Relaxed point defects in HgZn7S8 (P3m1)

Each is one defect in a periodic cell, named by the atoms that it adds and removes. Nearby atoms may have rearranged, and its site needn't be the most stable one. Unless it was free, the lattice is the bulk crystal's, which may come from another functional.

P in place of one S atom (Hg3PS23Zn21, charge +1, atomic moments summing to 1.4 μB), relaxed in r2SCAN+rVV10:
48
Lattice="3.8345 6.6415 -6.2992 -7.669 0 -6.2992 -3.8345 6.6415 6.2992" pbc="T T T"
Hg -3.727 6.652 -12.405
P -3.89 6.631 -9.971
S -1.812 5.482 -7.19
S -5.903 5.458 -7.1
S -3.821 8.987 -7.142
Zn -5.744 3.299 -6.295
Zn -1.939 3.32 -6.316
Zn 0.005 6.657 -6.32
Zn -5.766 9.954 -6.321
Hg -3.854 6.627 -6.223
S -5.744 3.313 -3.967
S -1.919 3.311 -3.978
S -0.031 6.65 -3.985
S -7.679 6.651 -3.964
S -5.756 9.938 -3.989
S -1.903 9.968 -3.957
S -3.844 6.637 -3.729
Zn -3.83 2.209 -3.168
Zn 0.009 2.249 -3.172
Zn -7.684 2.296 -3.158
Zn -9.551 5.509 -3.186
Zn -5.807 5.515 -3.164
Zn -1.887 5.502 -3.161
Zn -0.002 8.849 -3.165
Zn -7.668 8.852 -3.161
Zn -3.823 8.907 -3.168
Zn -5.693 12.147 -3.231
Zn 1.823 5.511 -3.117
Zn -1.918 12.163 -3.139
S -9.459 5.462 -0.87
S -3.831 9.015 -0.85
S -3.832 2.215 -0.818
S 0.003 2.317 -0.843
S -5.866 5.459 -0.848
S -1.799 5.47 -0.844
S -7.67 8.858 -0.811
S -0.005 8.862 -0.817
S -1.977 12.144 -0.8
Zn -5.716 3.316 0.008
Zn -1.923 3.315 -0.022
Zn -7.659 6.65 -0.015
Hg -3.837 6.653 0.024
Zn -0.022 6.679 0.013
Zn -1.9 9.97 0.002
S -1.934 3.313 2.311
S -7.633 6.643 2.328
S -1.907 9.956 2.337
S -3.82 6.642 2.536

P in place of one S atom (Hg3PS23Zn21, charge +3), relaxed in r2SCAN+rVV10:
48
Lattice="3.8345 6.6415 -6.2992 -7.669 0 -6.2992 -3.8345 6.6415 6.2992" pbc="T T T"
P -4.71 5.081 -10.785
S -1.747 5.507 -7.168
S -5.869 5.53 -7.091
S -3.796 8.998 -7.134
Zn -5.679 3.362 -6.31
Zn -1.952 3.376 -6.284
Hg -3.799 6.644 -6.276
Zn -5.741 9.932 -6.265
Zn -7.666 6.669 -6.22
Zn -0.054 6.713 -6.162
S -5.681 3.324 -3.986
S -1.953 3.371 -3.973
S -5.693 9.853 -3.965
S -7.642 6.594 -3.923
S -0.299 6.826 -3.889
S -1.914 10.045 -3.921
S -3.861 6.637 -3.781
Zn -0.038 2.452 -3.155
Zn -9.515 5.491 -3.178
Zn -3.778 8.841 -3.165
Zn -3.806 2.26 -3.085
Zn -5.751 5.519 -3.133
Zn -2.007 5.505 -3.062
Zn -7.531 8.734 -3.081
Zn -0.036 8.973 -3.091
Zn -5.259 11.862 -3.07
Zn -7.634 2.782 -3.031
Zn 1.522 5.933 -2.959
S -3.877 9.042 -0.865
S -3.82 2.201 -0.775
S -0.011 2.551 -0.837
S -9.378 5.412 -0.835
S -5.832 5.466 -0.806
S -1.796 5.504 -0.774
S 0.083 8.831 -0.801
S -7.653 8.88 -0.786
Zn -1.877 9.716 -0.141
S -1.883 12.118 -0.066
Zn -5.702 3.311 0.028
Zn -2.002 3.368 0.019
Zn -7.627 6.694 -0.037
Hg -3.816 6.702 0.002
S -1.95 3.299 2.33
S -7.67 6.725 2.32
S -1.752 9.775 2.259
Zn -5.695 5.644 2.602
S -3.748 6.775 2.598
Hg -3.632 6.836 5.692

P in place of one S atom (Hg3PS23Zn21, charge +2, atomic moments summing to 0.6 μB), relaxed in r2SCAN+rVV10:
48
Lattice="3.8345 6.6415 -6.2992 -7.669 0 -6.2992 -3.8345 6.6415 6.2992" pbc="T T T"
P -3.041 7.285 -10.202
Zn -4.229 9.14 -9.241
S -1.739 5.45 -7.11
S -5.88 5.408 -7.044
S -3.91 9.049 -7.042
Zn -5.821 3.17 -6.421
Hg -3.78 6.628 -6.41
Zn 0.043 6.651 -6.28
Zn -5.858 10.031 -6.222
Hg 3.671 6.667 -6.031
S -5.877 2.526 -4.08
S -1.985 3.347 -3.989
S -7.71 6.687 -3.966
S -1.911 9.922 -3.987
S -3.834 6.689 -3.855
S -0.018 6.679 -3.95
S -5.808 10.031 -3.915
Zn -0.065 2.245 -3.224
Zn -1.94 5.535 -3.169
Zn -3.853 8.943 -3.178
Zn -3.688 2.052 -3.122
Zn -9.565 5.581 -3.07
Zn -7.698 8.901 -3.131
Zn -0.054 8.86 -3.092
Zn -1.773 12.068 -3.129
Zn -5.468 12.187 -3.096
Zn 1.404 5.242 -2.963
Zn -5.791 5.999 -3.023
S -0.092 2.318 -0.931
S -5.859 5.433 -0.864
S -1.813 5.494 -0.867
S -3.845 9.003 -0.864
S -3.839 2.185 -0.817
S -9.529 5.529 -0.764
S -7.672 8.832 -0.806
S -0.005 8.854 -0.775
S -1.983 12.115 -0.813
Zn -1.947 3.342 -0.062
Zn -5.705 3.282 -0.016
Zn -7.651 6.629 0.002
Hg -3.829 6.665 0.04
Zn -0.029 6.666 0.003
Zn -5.774 9.935 -0.006
Zn -1.92 9.952 -0.025
S -2.085 3.429 2.287
S -7.417 6.551 2.316
S -1.934 9.942 2.311
S -3.788 6.659 2.527

P in place of one S atom (Hg6PS47Zn42, charge -1), relaxed in r2SCAN+rVV10:
96
Lattice="0 0 12.5984 0 13.283 0 -11.5034 6.6415 0" pbc="T T T"
Zn -5.74 3.318 0.021
Zn -1.901 3.299 0.01
Zn -7.7 6.638 0.007
Zn -0.001 6.657 0.02
Zn -9.605 9.941 0.014
Zn -5.765 9.957 0.021
Zn -1.902 10.002 0.007
Zn -3.801 13.279 0.011
Zn -9.602 16.64 0.012
Hg -3.833 6.652 0.07
Hg -7.667 13.292 0.072
Hg -11.5 6.657 0.297
S -1.927 3.337 2.344
S -7.649 6.642 2.342
S -1.927 9.946 2.342
S -9.576 9.98 2.348
S -3.855 13.284 2.346
S -9.578 16.587 2.346
S -5.732 3.311 2.352
S -0.001 6.664 2.352
S -5.773 9.952 2.352
S -3.834 6.644 2.586
S -7.67 13.285 2.586
P 0 -0.001 2.684
Zn -3.814 2.204 3.149
Zn -5.788 5.51 3.148
Zn -1.877 5.516 3.148
Zn -7.689 8.843 3.149
Zn -3.839 8.903 3.146
Zn -0.001 8.88 3.148
Zn -5.716 12.151 3.15
Zn -7.665 15.543 3.149
Zn 0 2.223 3.161
Zn -9.576 5.531 3.155
Zn -9.628 12.159 3.151
Zn -1.927 12.171 3.155
S -3.831 2.212 5.509
S -0.001 2.392 5.503
S -9.439 5.452 5.502
S -5.861 5.468 5.476
S -1.802 5.473 5.476
S -7.674 8.853 5.508
S -0.002 8.863 5.507
S -3.839 8.995 5.474
S -9.701 12.116 5.478
S -5.64 12.108 5.477
S -2.062 12.094 5.502
S -7.666 15.637 5.477
Zn -5.737 3.316 6.312
Zn -1.934 3.322 6.328
Hg -11.501 6.649 6.28
Zn -7.662 6.653 6.327
Zn 0 6.661 6.307
Zn -9.572 9.963 6.328
Zn -5.768 9.955 6.311
Zn -1.911 9.955 6.328
Zn -3.839 13.294 6.327
Zn -9.596 16.596 6.327
Hg -3.832 6.65 6.376
Hg -7.667 13.291 6.379
S -5.743 3.317 8.648
S 0 6.651 8.646
S -5.762 9.958 8.647
S -1.94 3.319 8.658
S -7.661 6.661 8.657
S -1.903 9.946 8.658
S -9.564 9.962 8.658
S -3.844 13.3 8.657
S -9.598 16.588 8.656
S 0 0.003 8.825
S -3.835 6.644 8.893
S -7.67 13.285 8.894
Zn 0 2.249 9.439
Zn -9.559 5.519 9.44
Zn -1.945 12.161 9.44
Zn -5.795 5.51 9.466
Zn -1.873 5.51 9.465
Zn -7.665 8.857 9.481
Zn -3.835 8.91 9.465
Zn -9.632 12.152 9.47
Zn -5.708 12.15 9.468
Zn -11.502 15.49 9.481
Zn -3.839 15.498 9.481
Zn -7.668 15.551 9.469
S -0.001 2.325 11.74
S -9.501 5.489 11.74
S -2 12.134 11.741
S -3.834 2.214 11.82
S -5.87 5.47 11.781
S -1.798 5.466 11.781
S -7.671 8.856 11.82
S 0 8.861 11.82
S -3.832 9.004 11.781
S -9.704 12.108 11.785
S -5.63 12.11 11.783
S -7.673 15.645 11.784
